Relaxed crystal structures

Hg3O2(SO4) (P31), relaxed in r2SCAN+rVV10:
{"group": "P3_1", "cell": {"a": 7.049, "c": 9.945}, "sites": [["Hg", "3a", 0.0001, 0.2993, 0], ["Hg", "3a", 0.1876, 0.6852, 0.3511], ["Hg", "3a", 0.5024, 0.3137, 0.986], ["S", "3a", 0.0057, 0.7834, 0.0008], ["O", "3a", 0.062, 0.2726, 0.2621], ["O", "3a", 0.0577, 0.6642, 0.1042], ["O", "3a", 0.1008, 0.0055, 0.4], ["O", "3a", 0.1564, 0.6704, 0.6193], ["O", "3a", 0.3765, 0.2284, 0.234], ["O", "3a", 0.4795, 0.3269, 0.7192]]}

BeSO4 (R-3), relaxed in r2SCAN+rVV10:
{"group": "R-3", "cell": {"a": 4.834, "c": 20.554}, "sites": [["Be", "6c", 0, 0, 0.4076], ["S", "6c", 0, 0, 0.2578], ["O", "6c", 0, 0, 0.329], ["O", "18f", 0.5948, 0.5769, 0.1]]}

BeS2O7 (P-421m), relaxed in r2SCAN+rVV10:
{"group": "P-42_1m", "cell": {"a": 7.044, "c": 4.69}, "sites": [["Be", "2a", 0, 0, 0], ["S", "4e", 0.1467, 0.6467, 0.0744], ["O", "2c", 0, 0.5, 0.2254], ["O", "4e", 0.1354, 0.6354, 0.7732], ["O", "8f", 0.0868, 0.8286, 0.1995]]}

BeSO4 (R32), relaxed in r2SCAN+rVV10:
{"group": "R32", "cell": {"a": 13.217, "c": 21.308}, "sites": [["Be", "18f", 0.6665, 0.122, 0.0721], ["Be", "18f", 0.3339, 0.878, 0.0713], ["S", "18f", 0.4545, 0.1235, 0.0731], ["S", "18f", 0.5457, 0.8761, 0.0723], ["O", "18f", 0.7952, 0.214, 0.0978], ["O", "18f", 0.2052, 0.7868, 0.0969], ["O", "18f", 0.5745, 0.1621, 0.0946], ["O", "18f", 0.4254, 0.8369, 0.0935], ["O", "18f", 0.6277, 0.9925, 0.0976], ["O", "18f", 0.3721, 0.0067, 0.0979], ["O", "18f", 0.6708, 0.1208, 0.9963], ["O", "18f", 0.33, 0.8791, 0.9955]]}

PuO2(SO4) (C2/m), relaxed in r2SCAN+rVV10:
{"group": "C2/m", "cell": {"a": 9.84, "b": 9.975, "c": 5.089, "beta": 109.53}, "sites": [["Pu", "4i", 0.2366, 0, 0.824], ["S", "4g", 0, 0.2529, 0], ["O", "4i", 0.1447, 0, 0.4696], ["O", "4i", 0.3308, 0, 0.1771], ["O", "8j", 0.0823, 0.1699, 0.8677], ["O", "8j", 0.1017, 0.338, 0.2174]]}

PuO2(SO4) (P21/c), relaxed in r2SCAN+rVV10:
{"group": "P2_1/c", "cell": {"a": 6.744, "b": 5.715, "c": 12.653, "beta": 102.11}, "sites": [["Pu", "4e", 0.1914, 0.2306, 0.3352], ["S", "4e", 0.2744, 0.5473, 0.1025], ["O", "4e", 0.1038, 0.7134, 0.093], ["O", "4e", 0.1133, 0.5402, 0.7748], ["O", "4e", 0.2355, 0.1618, 0.6643], ["O", "4e", 0.2623, 0.001, 0.8935], ["O", "4e", 0.2934, 0.0259, 0.4936], ["O", "4e", 0.4629, 0.6608, 0.1581]]}

PuO2(SO4) (C2/c), relaxed in r2SCAN+rVV10:
{"group": "C2/c", "cell": {"a": 9.872, "b": 5.376, "c": 9.156, "beta": 93.48}, "sites": [["Pu", "4c", 0.25, 0.25, 0], ["S", "4e", 0, 0.3988, 0.25], ["O", "8f", 0.0654, 0.2365, 0.1443], ["O", "8f", 0.398, 0.0577, 0.1723], ["O", "8f", 0.2884, 0.5352, 0.0782]]}

UO2(SO4) (C2/c), relaxed in r2SCAN+rVV10:
{"group": "C2/c", "cell": {"a": 10.064, "b": 5.37, "c": 9.019, "beta": 93.64}, "sites": [["U", "4c", 0.25, 0.25, 0], ["S", "4e", 0, 0.395, 0.25], ["O", "8f", 0.065, 0.2339, 0.1431], ["O", "8f", 0.4003, 0.0544, 0.1701], ["O", "8f", 0.2903, 0.5362, 0.0859]]}

PuO2(SO4) (P-1), relaxed in r2SCAN+rVV10:
{"group": "P-1", "cell": {"a": 5.761, "b": 4.95, "c": 9.632, "alpha": 86.53, "beta": 98.33, "gamma": 56.75}, "sites": [["Pu", "1c", 0, 0.5, 0], ["Pu", "1f", 0.5, 0, 0.5], ["S", "2i", 0.5957, 0.4424, 0.254], ["O", "2i", 0.817, 0.3926, 0.1787], ["O", "2i", 0.7313, 0.1736, 0.3782], ["O", "2i", 0.3786, 0.4311, 0.1586], ["O", "2i", 0.4597, 0.7624, 0.3037], ["O", "2i", 0.7966, 0.9096, 0.0146], ["O", "2i", 0.1941, 0.373, 0.4194]]}
